Relaxed crystal structures

LiTiPt2 (Fm-3m), relaxed in r2SCAN:
{"group": "Fm-3m", "cell": {"a": 6.118}, "sites": [["Ti", "4a", 0, 0, 0], ["Li", "4b", 0.5, 0.5, 0.5], ["Pt", "8c", 0.25, 0.25, 0.25]]}

MgTiPt2 (Fm-3m), relaxed in PBEsol:
{"group": "Fm-3m", "cell": {"a": 6.27}, "sites": [["Ti", "4a", 0, 0, 0], ["Mg", "4b", 0.5, 0.5, 0.5], ["Pt", "8c", 0.25, 0.25, 0.25]]}

TiPt2Al3 (Pn-3m), relaxed in r2SCAN:
{"group": "Pn-3m", "origin": 2, "cell": {"a": 5.961}, "sites": [["Ti", "2a", 0.25, 0.25, 0.25], ["Pt", "4b", 0, 0, 0], ["Al", "6d", 0.25, 0.75, 0.75]]}

Na3TiPt2 (P4/mmm), relaxed in r2SCAN:
{"group": "P4/mmm", "cell": {"a": 3.155, "c": 13.523}, "sites": [["Ti", "1a", 0, 0, 0], ["Pt", "2h", 0.5, 0.5, 0.1065], ["Na", "2g", 0, 0, 0.2585], ["Na", "1d", 0.5, 0.5, 0.5]]}

K3TiPt2 (P-3m1), relaxed in PBEsol:
{"group": "P-3m1", "cell": {"a": 4.345, "c": 13.928}, "sites": [["Ti", "1a", 0, 0, 0], ["Pt", "2d", "1/3", "2/3", 0.0433], ["K", "2d", "1/3", "2/3", 0.7969], ["K", "1b", 0, 0, 0.5]]}

TiPt (Pm-3m), relaxed in r2SCAN:
{"group": "Pm-3m", "cell": {"a": 3.161}, "sites": [["Ti", "1a", 0, 0, 0], ["Pt", "1b", 0.5, 0.5, 0.5]]}

ScTiPt2 (Fm-3m), relaxed in r2SCAN:
{"group": "Fm-3m", "cell": {"a": 6.445}, "sites": [["Ti", "4a", 0, 0, 0], ["Sc", "4b", 0.5, 0.5, 0.5], ["Pt", "8c", 0.25, 0.25, 0.25]]}

Sc2TiIrPt2 (P4mm), relaxed in PBEsol:
{"group": "P4mm", "cell": {"a": 3.091, "c": 10.266}, "sites": [["Ti", "1a", 0, 0, 0], ["Ir", "1b", 0.5, 0.5, 0.1473], ["Sc", "1a", 0, 0, 0.3212], ["Pt", "1b", 0.5, 0.5, 0.4926], ["Sc", "1a", 0, 0, 0.6671], ["Pt", "1b", 0.5, 0.5, 0.8493]]}

Sc2TiPt3 (Cmmm), relaxed in r2SCAN:
{"group": "Cmmm", "cell": {"a": 14.435, "b": 4.511, "c": 3.184}, "sites": [["Ti", "2a", 0, 0, 0], ["Sc", "4g", 0.3286, 0, 0], ["Pt", "2c", 0.5, 0, 0.5], ["Pt", "4h", 0.1427, 0, 0.5]]}

Sc2TiPt3 (P-3m1), relaxed in PBEsol:
{"group": "P-3m1", "cell": {"a": 4.536, "c": 5.642}, "sites": [["Ti", "1a", 0, 0, 0], ["Sc", "2d", "1/3", "2/3", 0.6616], ["Pt", "1b", 0, 0, 0.5], ["Pt", "2d", "1/3", "2/3", 0.1338]]}
